Relaxed structures from a DFT study of an O vacancy holding one H in amorphous In-Ga-Zn oxide (In:Ga:Zn = 1:1:4)

They can include metastable forms and reference structures, such as a clean host or a free molecule. Learned potentials proposed many of the starting structures, and made any amorphous part.

A periodic cell (Ga12HIn12O83Zn48, charge +1), relaxed in HSE06:
156
Lattice="12.4919 0 0 0 12.4919 0 0 0 12.4919" pbc="T T T"
Ga 2.397 2.034 0.228
O 6.425 4.409 0.216
O 2.767 4.636 0.22
O 9.506 6.103 0.17
Zn 5.406 10.658 0.22
O 1.805 0.302 0.337
In 7.362 6.304 0.303
Zn 9.902 10.928 0.289
O 5.705 0.202 0.42
Zn 3.84 6.319 0.39
O 5.416 7.356 0.413
O 11.076 0.343 0.589
O 8.355 2.101 0.631
O 9.963 9.067 1.085
O 8.542 11.812 1.28
Zn 2.696 11.324 1.403
Ga 7.266 3.318 1.47
Zn 12.035 9.053 1.473
Zn 0.212 0.04 1.633
Zn 10.091 5.189 1.756
O 3.226 2.422 1.861
O 0.865 10.671 1.878
In 9.679 1.002 2.042
Zn 4.959 1.141 1.979
Ga 2.988 4.233 1.989
O 0.352 7.011 1.994
O 7.427 7.401 2.09
Zn 5.63 8.3 2.136
O 5.672 10.234 2.139
O 3.813 5.89 2.388
O 8.231 4.528 2.451
Ga 9.034 8.247 2.452
O 6.016 2.608 2.637
O 10.832 3.633 2.6
Zn 7.446 11.014 2.616
O 3.597 12.416 2.765
O 9.902 6.726 3.001
O 0.68 1.401 3.054
O 1.632 4.482 3.218
In 2.01 6.75 3.174
O 10.746 12.014 3.157
Zn 0.044 3.282 3.32
O 2.285 8.792 3.522
O 11.693 9.126 3.458
Zn 2.578 1.393 3.648
Zn 7.687 5.982 3.597
O 8.506 9.645 3.567
Ga 0.874 9.926 3.59
Zn 4.886 11.273 3.627
O 8.853 1.789 3.747
Zn 11.59 7.181 3.674
O 6.574 12.286 3.848
Zn 9.353 3.627 3.904
O 5.169 8.213 4.106
Zn 10.268 10.409 4.079
Zn 12.128 0.253 4.229
Zn 4.801 6.293 4.21
Ga 5.749 3.274 4.353
O 6.146 5.034 4.54
O 3.956 2.929 4.735
Ga 7.67 0.864 4.814
Zn 6.932 8.909 4.762
O 0.7 11.142 4.892
O 2.986 6.278 4.965
O 7.841 7.286 4.966
Zn 3.543 8.905 5.011
Zn 2.382 4.257 5.06
O 0.084 3.607 5.332
O 3.995 10.873 5.324
O 6.794 2.328 5.613
O 9.198 4.661 5.606
O 11.711 6.859 5.586
O 2.254 1.118 5.687
Zn 2.256 11.669 5.916
O 11.686 0.679 6.01
O 8.766 12.488 6.033
O 10.462 9.944 6.061
In 11.196 4.889 6.172
O 6.859 10.21 6.161
Zn 0.588 2.008 6.328
Zn 3.927 1.796 6.369
O 2.451 8.412 6.535
In 7.93 6.28 6.649
Ga 10.944 8.214 6.631
Ga 5.323 11.011 6.629
Zn 8.664 10.653 6.747
Zn 11.898 11.229 6.725
Zn 8.141 3.256 6.8
Ga 10.091 0.886 6.946
O 2.324 4.736 6.904
Ga 2.644 6.586 6.856
O 5.074 0.29 7.344
O 9.942 2.665 7.324
O 9.552 7.368 7.472
O 1.223 11.248 7.567
O 6.994 4.663 7.666
O 4.283 6.486 7.764
Zn 4.942 4.671 7.873
O 4.464 2.776 8.025
O 4.494 10.067 7.984
O 12.031 8.582 8.101
O 11.802 4.922 8.193
In 1.574 9.217 8.191
O 10.796 12.23 8.216
O 0.548 2.211 8.313
Zn 1.182 4.156 8.267
O 6.977 7.411 8.279
Zn 5.159 8.249 8.343
O 7.718 1.355 8.354
Ga 5.942 1.714 8.403
Zn 11.228 3.028 8.74
O 1.671 6.975 8.704
O 8.488 10.374 8.723
Zn 0.804 0.27 8.782
Zn 3.952 11.683 8.836
In 8.681 8.335 9.211
In 12.095 6.774 9.261
Zn 7.507 11.996 9.276
O 2.776 0.463 9.579
Zn 3.065 2.455 9.608
In 7.035 5.694 9.63
Zn 10.01 11.491 9.738
O 2.33 4.278 9.819
In 3.312 6.273 9.884
O 5.097 5.063 10.017
O 5.652 11.834 9.998
O 4.413 8.1 10.147
O 1.665 9.91 10.148
O 8.559 4.424 10.228
O 10.221 7.249 10.159
O 6.202 2.213 10.274
In 8.444 2.329 10.273
O 10.56 2.573 10.46
H 5.715 10.991 10.517
O 0.133 12.181 10.537
O 8.583 0.242 10.757
O 7.46 7.367 10.921
Zn 12.338 10.114 10.886
Zn 10.133 5.29 11.002
O 12.219 5.654 11.128
O 10.396 10.225 11.066
Zn 2.1 11.788 11.119
Zn 5.079 0.838 11.226
Zn 3.009 8.977 11.272
Zn 5.213 3.676 11.376
Zn 1.218 4.424 11.44
Zn 5.914 8.611 11.377
In 11.841 1.357 11.478
O 3.787 2.261 11.49
O 2.463 7.138 11.743
Zn 10.32 8.018 11.949
O 0.791 2.685 12.099
O 12.267 8.57 12.117
O 3.421 10.614 12.249
Zn 7.6 0.378 12.463
Zn 0.664 6.898 12.475

A periodic cell (Ga12HIn12O83Zn48, charge +1), relaxed in r2SCAN:
156
Lattice="12.4919 0 0 0 12.4919 0 0 0 12.4919" pbc="T T T"
Ga 2.432 2 0.168
O 2.913 4.609 0.151
O 9.545 6.148 0.189
Zn 9.832 11.011 0.181
O 1.856 0.249 0.274
In 7.398 6.407 0.282
Zn 6.349 10.802 0.254
O 5.661 0.159 0.402
O 6.359 4.61 0.416
Zn 3.902 6.362 0.365
O 5.396 7.541 0.355
O 11.052 0.299 0.593
O 8.518 2.218 0.84
O 9.941 9.151 1.046
O 8.367 11.833 1.127
Zn 12.002 9.093 1.447
Zn 2.731 11.346 1.421
Ga 7.285 3.416 1.501
Zn 0.236 0.029 1.573
O 3.245 2.386 1.815
Zn 10.113 5.216 1.782
O 0.9 10.674 1.84
Zn 4.977 1.147 1.939
Ga 3.062 4.216 1.939
O 0.311 6.994 1.953
In 9.652 0.954 2.106
O 7.43 7.462 2.083
Zn 5.622 8.347 2.119
O 5.843 10.27 2.065
O 3.831 5.913 2.343
Ga 9.054 8.294 2.429
O 8.278 4.556 2.531
O 6.028 2.611 2.61
O 10.869 3.734 2.721
Zn 7.593 11.092 2.736
O 3.63 12.403 2.754
O 0.686 1.376 3.005
O 9.906 6.781 2.986
O 1.676 4.455 3.148
In 1.975 6.696 3.138
O 10.692 11.938 3.162
Zn 0.088 3.273 3.307
O 11.703 9.115 3.437
O 2.29 8.748 3.455
Zn 2.602 1.403 3.628
Zn 7.702 6.022 3.595
O 8.544 9.657 3.594
Ga 0.896 9.903 3.551
Zn 4.949 11.258 3.566
Zn 11.602 7.159 3.676
O 8.951 1.739 3.89
O 6.606 12.294 3.882
Zn 9.334 3.611 3.959
O 5.177 8.225 4.052
Zn 12.124 0.218 4.166
Zn 4.785 6.3 4.153
Zn 10.299 10.361 4.168
Ga 5.737 3.301 4.323
O 6.135 5.066 4.507
O 3.931 2.926 4.669
Zn 6.944 8.911 4.728
O 0.696 11.122 4.849
Ga 7.646 0.899 4.895
O 7.889 7.322 4.947
O 2.971 6.243 4.951
Zn 3.532 8.859 4.951
Zn 2.353 4.23 5.06
O 3.966 10.795 5.218
O 0.217 3.635 5.34
O 2.254 1.101 5.642
O 6.762 2.383 5.586
O 9.144 4.668 5.634
O 11.71 6.816 5.574
Zn 2.265 11.656 5.865
O 11.678 0.647 5.953
O 10.405 9.929 6.123
O 8.662 0.044 6.204
In 11.162 4.806 6.167
O 6.848 10.147 6.162
Zn 3.939 1.815 6.317
Zn 0.595 1.968 6.294
O 2.523 8.374 6.517
Ga 5.283 10.942 6.537
In 7.893 6.294 6.629
Ga 10.931 8.171 6.62
Zn 11.862 11.203 6.714
O 5.094 0.255 6.941
Ga 10.115 0.925 6.925
Zn 8.078 3.271 6.901
O 2.559 4.638 6.947
Ga 2.729 6.543 6.862
Zn 8.563 10.702 6.894
O 10.058 2.728 7.244
O 9.578 7.291 7.489
O 1.198 11.232 7.51
O 6.911 4.742 7.642
O 4.339 6.455 7.825
Zn 4.908 4.529 7.879
O 4.488 10.086 7.988
O 4.538 2.586 8.103
O 12.045 8.56 8.072
In 1.582 9.211 8.131
Zn 1.246 4.103 8.201
O 11.89 4.899 8.165
O 10.786 12.234 8.201
Ga 5.957 1.281 8.255
O 7.619 1.934 8.324
O 0.542 2.189 8.275
O 6.982 7.471 8.273
Zn 5.172 8.261 8.327
Zn 0.72 0.255 8.721
Zn 11.257 3.043 8.746
O 1.726 6.967 8.686
O 8.332 10.324 8.849
Zn 3.943 11.681 8.837
In 12.141 6.743 9.238
In 8.744 8.306 9.211
O 2.69 0.42 9.5
Zn 3.108 2.406 9.557
In 7.013 5.724 9.594
O 5.647 12.432 9.587
Zn 9.805 11.585 9.678
O 2.342 4.235 9.793
In 3.361 6.21 9.874
O 5.121 5.001 10.08
O 1.605 9.93 10.112
In 8.42 2.408 10.205
O 8.61 4.543 10.184
O 10.291 7.259 10.178
O 4.429 8.158 10.158
Zn 7.122 11.207 10.218
O 10.53 2.582 10.442
O 0.064 12.191 10.509
O 8.474 0.175 10.71
Zn 12.241 10.133 10.803
O 7.468 7.438 10.907
Zn 10.166 5.325 11.012
O 10.318 10.234 10.977
Zn 1.987 11.812 11.019
O 12.249 5.618 11.127
Zn 2.857 8.864 11.149
Zn 5.175 0.916 11.185
O 6.593 2.3 11.207
Zn 5.938 8.706 11.306
O 3.804 2.249 11.425
Zn 1.28 4.412 11.434
In 11.799 1.373 11.483
Zn 5.242 3.721 11.554
O 2.437 7.071 11.716
Zn 10.325 8.071 11.939
O 0.802 2.675 12.113
O 12.288 8.613 12.096
H 4.244 10.706 12.056
O 3.316 10.483 12.223
Zn 7.565 0.791 12.409
Zn 0.61 6.883 12.462

A periodic cell (Ga12HIn12O83Zn48, charge +1), relaxed in HSE06:
156
Lattice="12.4919 0 0 0 12.4919 0 0 0 12.4919" pbc="T T T"
Ga 2.436 2.018 0.155
O 2.866 4.614 0.163
O 9.526 6.156 0.191
Zn 9.832 11.011 0.198
O 1.871 0.265 0.273
In 7.391 6.409 0.284
Zn 6.342 10.815 0.277
O 5.674 0.176 0.402
O 6.385 4.606 0.416
Zn 3.885 6.364 0.371
O 5.395 7.529 0.363
O 11.061 0.319 0.601
O 8.521 2.212 0.863
O 9.942 9.15 1.051
O 8.372 11.836 1.142
Zn 12.005 9.095 1.448
Zn 2.737 11.355 1.408
Ga 7.296 3.415 1.513
Zn 0.248 0.045 1.57
O 3.235 2.401 1.808
Zn 10.098 5.223 1.786
O 0.91 10.686 1.843
Zn 4.966 1.165 1.926
Ga 3.03 4.223 1.939
O 0.333 6.992 1.963
In 9.652 0.946 2.109
O 7.43 7.456 2.078
Zn 5.628 8.353 2.121
O 5.841 10.273 2.081
O 3.809 5.91 2.34
Ga 9.05 8.287 2.42
O 8.28 4.55 2.547
O 6.029 2.613 2.609
O 10.874 3.745 2.712
Zn 7.593 11.087 2.746
O 3.636 12.412 2.748
O 0.677 1.375 3.016
O 9.907 6.789 2.984
In 1.984 6.705 3.143
O 1.669 4.463 3.163
O 10.687 11.941 3.164
Zn 0.081 3.277 3.315
O 11.715 9.12 3.43
O 2.281 8.748 3.468
Ga 0.9 9.91 3.545
Zn 2.592 1.397 3.624
Zn 7.685 6.017 3.595
O 8.545 9.643 3.589
Zn 4.953 11.283 3.578
Zn 11.598 7.171 3.669
O 8.962 1.732 3.888
O 6.619 12.29 3.897
Zn 9.353 3.606 3.959
O 5.176 8.219 4.055
Zn 12.118 0.208 4.175
Zn 4.775 6.3 4.154
Zn 10.3 10.35 4.157
Ga 5.737 3.296 4.318
O 6.118 5.058 4.488
O 3.935 2.928 4.675
Zn 6.948 8.894 4.737
O 0.7 11.119 4.845
Ga 7.657 0.903 4.892
O 2.967 6.26 4.951
O 7.873 7.298 4.961
Zn 3.529 8.86 4.956
Zn 2.358 4.239 5.054
O 3.97 10.795 5.225
O 0.185 3.631 5.343
O 2.25 1.103 5.643
O 6.769 2.384 5.574
O 9.177 4.666 5.647
O 11.703 6.825 5.572
Zn 2.257 11.658 5.865
O 11.675 0.637 5.962
O 10.412 9.921 6.117
O 8.657 0.045 6.207
In 11.18 4.831 6.168
O 6.851 10.149 6.154
Zn 3.938 1.809 6.311
Zn 0.582 1.969 6.29
O 2.545 8.373 6.547
Ga 5.289 10.938 6.537
In 7.922 6.283 6.636
Ga 10.931 8.172 6.622
Zn 11.859 11.202 6.725
Ga 10.113 0.907 6.931
Zn 8.084 3.26 6.902
O 2.495 4.662 6.929
Ga 2.721 6.541 6.867
Zn 8.564 10.701 6.894
O 5.086 0.249 6.95
O 10.039 2.698 7.257
O 9.573 7.304 7.488
O 1.198 11.22 7.513
O 6.935 4.748 7.641
O 4.327 6.429 7.828
Zn 4.945 4.528 7.896
O 4.522 10.087 7.993
O 4.538 2.592 8.097
O 12.048 8.538 8.07
In 1.565 9.201 8.13
Zn 1.229 4.107 8.209
O 11.87 4.906 8.168
O 10.767 12.206 8.196
Ga 5.947 1.284 8.251
O 7.6 1.938 8.329
O 0.54 2.189 8.27
O 6.987 7.448 8.276
Zn 5.168 8.242 8.323
Zn 0.745 0.256 8.726
Zn 11.249 3.032 8.734
O 1.717 6.966 8.697
Zn 3.962 11.682 8.834
O 8.333 10.301 8.852
In 12.139 6.738 9.241
In 8.73 8.292 9.202
O 2.701 0.417 9.502
Zn 3.119 2.411 9.561
In 7.026 5.715 9.594
O 5.646 12.448 9.588
Zn 9.796 11.572 9.685
O 2.344 4.241 9.788
In 3.356 6.205 9.865
O 5.133 5.013 10.079
O 4.419 8.138 10.147
O 1.603 9.927 10.097
In 8.424 2.401 10.187
O 8.615 4.535 10.171
O 10.288 7.276 10.167
Zn 7.12 11.214 10.2
O 10.522 2.538 10.424
O 0.071 12.203 10.512
O 8.467 0.172 10.707
Zn 12.248 10.142 10.807
O 7.467 7.415 10.905
Zn 10.142 5.359 11.014
O 10.329 10.245 10.996
Zn 1.989 11.824 11.02
O 12.246 5.635 11.123
Zn 2.852 8.86 11.13
Zn 5.193 0.931 11.191
O 6.619 2.303 11.203
Zn 5.926 8.672 11.3
O 3.818 2.264 11.425
Zn 1.264 4.408 11.42
In 11.793 1.369 11.482
Zn 5.283 3.723 11.54
O 2.443 7.068 11.706
Zn 10.33 8.102 11.923
H 4.236 10.705 12.022
O 0.803 2.659 12.081
O 12.292 8.619 12.102
O 3.317 10.486 12.205
Zn 7.584 0.796 12.412
Zn 0.619 6.894 12.463

A periodic cell (Ga12HIn12O83Zn48, charge +1), relaxed in r2SCAN:
156
Lattice="12.4919 0 0 0 12.4919 0 0 0 12.4919" pbc="T T T"
H 9.19 7.578 0.109
Ga 2.416 2.08 0.202
O 2.849 4.637 0.217
In 7.978 6.164 0.151
O 1.79 0.347 0.342
O 9.675 4.959 0.295
Zn 9.965 11.159 0.259
O 5.644 0.199 0.395
Zn 3.66 6.439 0.438
O 4.74 8.021 0.444
O 6.51 4.695 0.485
O 11.053 0.429 0.607
Zn 5.042 10.867 0.561
O 8.509 2.17 0.894
O 8.416 11.896 1.129
O 10.103 9.431 1.183
Zn 2.61 11.371 1.431
Ga 7.366 3.44 1.538
Zn 12.042 9.073 1.497
Zn 0.176 0.075 1.62
Zn 4.96 1.222 1.942
O 3.219 2.424 1.87
O 0.287 7.021 1.909
O 7.331 7.404 1.864
O 0.847 10.718 1.918
Ga 3.003 4.248 2.003
Zn 10.187 5.049 2.082
Zn 5.566 8.291 2.149
In 9.586 0.893 2.162
Ga 8.947 8.363 2.164
O 5.728 10.256 2.19
O 3.763 5.939 2.401
O 6.034 2.654 2.6
Zn 7.486 11.09 2.569
O 9.823 6.869 2.739
O 3.63 12.421 2.732
O 8.297 4.45 2.764
O 0.629 1.434 3.063
O 10.736 11.92 3.141
O 1.621 4.49 3.2
In 1.882 6.726 3.185
Zn 0.103 3.252 3.541
Zn 7.617 6.096 3.466
O 2.289 8.765 3.501
O 11.733 9.083 3.519
O 8.446 9.645 3.455
Zn 2.575 1.392 3.621
Zn 11.454 7.144 3.603
Ga 0.886 9.903 3.616
O 10.995 4.274 3.673
Zn 4.944 11.36 3.672
O 6.644 12.329 3.846
O 9.069 1.688 3.999
Zn 10.233 10.285 4.016
O 5.188 8.191 4.096
Zn 12.11 0.193 4.203
Zn 4.709 6.299 4.189
Ga 5.776 3.334 4.315
Zn 9.164 3.563 4.263
O 6.105 5.114 4.528
O 3.972 2.96 4.692
Zn 6.976 8.898 4.682
Ga 7.667 0.876 4.932
O 7.934 7.303 4.882
O 0.717 11.134 4.907
O 2.88 6.282 5
Zn 3.571 8.895 4.962
Zn 2.393 4.232 5.098
O 4.007 10.822 5.289
O 6.855 2.435 5.55
O 0.45 3.611 5.549
O 11.696 6.858 5.496
O 2.295 1.058 5.619
O 9.119 4.673 5.882
Zn 2.302 11.623 5.924
O 11.708 0.658 5.975
In 11.232 4.828 5.953
O 10.403 9.949 6.028
O 6.892 10.135 6.123
O 8.64 0.024 6.276
Zn 3.963 1.781 6.273
Zn 0.673 1.882 6.393
Ga 10.912 8.195 6.547
In 7.854 6.286 6.583
O 2.655 8.478 6.605
Ga 5.374 10.995 6.561
Zn 11.91 11.165 6.682
O 5.242 0.332 6.838
Zn 8.64 10.618 6.798
Ga 10.137 0.869 6.942
Ga 2.72 6.617 6.883
Zn 8.09 3.269 7.009
O 2.751 4.631 6.985
O 10.027 2.634 7.311
O 9.54 7.357 7.423
Zn 4.742 4.544 7.528
O 6.737 4.712 7.571
O 1.232 11.233 7.551
O 4.337 6.492 7.844
O 11.905 4.903 8.032
O 12.027 8.59 7.999
O 4.477 2.606 8.091
Zn 1.27 4.153 8.121
O 4.695 10.175 8.064
Ga 5.893 1.388 8.225
O 6.952 7.441 8.239
In 1.558 9.197 8.188
O 10.884 12.193 8.194
Zn 5.15 8.283 8.297
O 7.585 1.928 8.396
O 0.611 2.185 8.356
O 1.642 6.917 8.563
Zn 11.304 3.072 8.67
Zn 0.765 0.233 8.768
O 8.432 10.338 8.806
Zn 3.934 11.603 8.962
In 12.011 6.735 9.14
In 8.688 8.244 9.172
In 6.905 5.61 9.497
O 5.652 0.028 9.579
O 2.752 0.425 9.555
Zn 3.081 2.433 9.575
Zn 7.382 11.74 9.578
Zn 9.991 11.558 9.695
O 2.332 4.253 9.761
In 3.271 6.234 9.831
O 8.608 4.577 10.082
O 4.283 8.192 10.067
O 1.686 9.956 10.135
O 10.269 7.34 10.17
In 8.438 2.478 10.253
O 10.603 2.769 10.461
O 5.093 5.332 10.486
O 0.12 12.253 10.567
O 8.612 0.292 10.672
O 7.397 7.247 10.875
Zn 12.381 10.22 10.875
Zn 10.378 4.876 11.035
O 12.255 5.621 11.017
O 10.428 10.328 11.054
Zn 2.093 11.854 11.115
Zn 5.168 1.01 11.193
O 6.602 2.359 11.261
Zn 5.651 7.753 11.318
Zn 2.927 8.938 11.345
Zn 1.3 4.468 11.41
In 11.834 1.459 11.484
O 3.801 2.335 11.466
O 2.313 7.082 11.62
Zn 5.282 3.821 11.688
Zn 10.369 8.413 11.807
O 12.325 8.685 12.107
O 0.791 2.768 12.153
O 3.367 10.643 12.22
Zn 7.555 0.729 12.426
Zn 0.508 6.896 12.396

A periodic cell (Ga12HIn12O83Zn48, charge +1), relaxed in HSE06:
156
Lattice="12.4919 0 0 0 12.4919 0 0 0 12.4919" pbc="T T T"
H 9.163 7.613 0.128
Ga 2.419 2.1 0.19
O 2.781 4.648 0.232
In 7.985 6.171 0.161
O 1.802 0.364 0.345
O 9.672 4.98 0.299
Zn 9.97 11.16 0.279
O 5.657 0.216 0.384
Zn 3.632 6.439 0.443
O 4.746 7.996 0.438
O 6.536 4.69 0.483
Zn 5.055 10.893 0.548
O 11.059 0.444 0.614
O 8.52 2.174 0.916
O 8.417 11.906 1.135
O 10.103 9.436 1.194
Zn 2.604 11.379 1.428
Zn 12.04 9.085 1.499
Zn 0.187 0.099 1.622
Ga 7.377 3.441 1.55
Zn 4.948 1.238 1.922
O 3.21 2.441 1.86
O 0.304 7.02 1.922
O 7.33 7.396 1.866
O 0.846 10.734 1.931
Ga 2.968 4.256 2.004
Zn 10.173 5.061 2.094
Zn 5.568 8.3 2.137
In 9.584 0.889 2.165
Ga 8.944 8.356 2.155
O 5.722 10.263 2.176
O 3.735 5.939 2.399
O 6.038 2.651 2.593
Zn 7.482 11.084 2.569
O 9.822 6.878 2.742
O 3.636 12.433 2.724
O 8.3 4.449 2.775
O 0.62 1.437 3.08
O 10.723 11.927 3.147
O 1.616 4.499 3.22
In 1.886 6.735 3.195
O 8.438 9.63 3.448
Zn 7.59 6.088 3.467
O 2.268 8.766 3.517
O 11.734 9.09 3.516
Zn 2.571 1.392 3.619
Zn 0.104 3.263 3.557
Zn 11.456 7.157 3.592
Ga 0.877 9.912 3.62
O 10.997 4.28 3.679
Zn 4.946 11.371 3.665
O 6.652 12.318 3.856
O 9.067 1.688 3.99
Zn 10.225 10.28 4.008
O 5.181 8.19 4.087
Zn 12.096 0.19 4.214
Zn 4.697 6.303 4.183
Ga 5.767 3.322 4.304
Zn 9.181 3.563 4.266
O 6.077 5.099 4.497
O 3.968 2.951 4.689
Zn 6.976 8.882 4.688
Ga 7.673 0.877 4.924
O 7.903 7.273 4.899
O 0.706 11.133 4.913
O 2.873 6.295 5.006
Zn 3.563 8.894 4.963
Zn 2.397 4.242 5.104
O 4.007 10.819 5.283
O 6.849 2.428 5.536
O 11.69 6.867 5.489
O 2.288 1.058 5.621
O 0.441 3.625 5.565
O 9.148 4.66 5.902
In 11.245 4.855 5.947
Zn 2.295 11.625 5.92
O 11.695 0.665 5.984
O 10.403 9.941 6.027
O 6.888 10.131 6.121
O 8.636 0.022 6.269
Zn 3.957 1.778 6.27
Zn 0.662 1.885 6.389
Ga 10.917 8.199 6.547
In 7.889 6.274 6.596
O 2.663 8.477 6.623
Ga 5.369 10.982 6.554
Zn 11.909 11.17 6.691
Zn 8.636 10.619 6.799
O 5.21 0.313 6.854
Ga 2.725 6.62 6.892
Ga 10.127 0.853 6.952
Zn 8.08 3.257 7.009
O 2.755 4.642 6.984
O 9.993 2.597 7.365
O 9.543 7.366 7.417
Zn 4.75 4.55 7.541
O 6.752 4.722 7.57
O 1.238 11.225 7.556
O 4.337 6.49 7.851
O 11.9 4.912 8.029
O 12.042 8.567 7.992
O 4.476 2.607 8.087
Zn 1.27 4.166 8.114
O 4.706 10.167 8.059
Ga 5.873 1.376 8.221
In 1.553 9.191 8.186
O 10.859 12.158 8.183
O 0.62 2.187 8.35
O 6.972 7.424 8.251
Zn 5.164 8.273 8.301
O 7.556 1.913 8.387
O 1.643 6.912 8.567
Zn 11.312 3.068 8.661
Zn 0.807 0.236 8.778
O 8.418 10.322 8.815
Zn 3.951 11.602 8.958
In 12.01 6.731 9.143
In 8.692 8.24 9.16
In 6.928 5.601 9.497
O 5.651 0.028 9.584
O 2.769 0.423 9.568
Zn 3.09 2.446 9.579
Zn 7.377 11.735 9.585
Zn 9.979 11.543 9.697
O 2.333 4.266 9.755
In 3.275 6.236 9.827
O 8.617 4.55 10.056
O 10.277 7.379 10.148
O 4.298 8.178 10.068
O 1.692 9.95 10.123
In 8.447 2.461 10.207
O 10.608 2.748 10.461
O 5.106 5.319 10.454
O 0.13 12.26 10.568
O 8.611 0.293 10.658
O 7.405 7.217 10.881
Zn 12.39 10.219 10.876
O 12.241 5.628 11.014
Zn 10.376 4.827 11.05
O 10.442 10.346 11.07
Zn 2.099 11.861 11.125
Zn 5.18 1.029 11.19
O 6.634 2.354 11.246
Zn 5.655 7.72 11.316
Zn 2.943 8.941 11.33
Zn 1.279 4.461 11.389
In 11.831 1.446 11.484
O 3.813 2.354 11.467
O 2.317 7.084 11.604
Zn 5.339 3.822 11.663
Zn 10.37 8.426 11.8
O 0.79 2.75 12.12
O 12.326 8.689 12.116
O 3.372 10.645 12.228
Zn 7.576 0.748 12.425
Zn 0.516 6.907 12.394
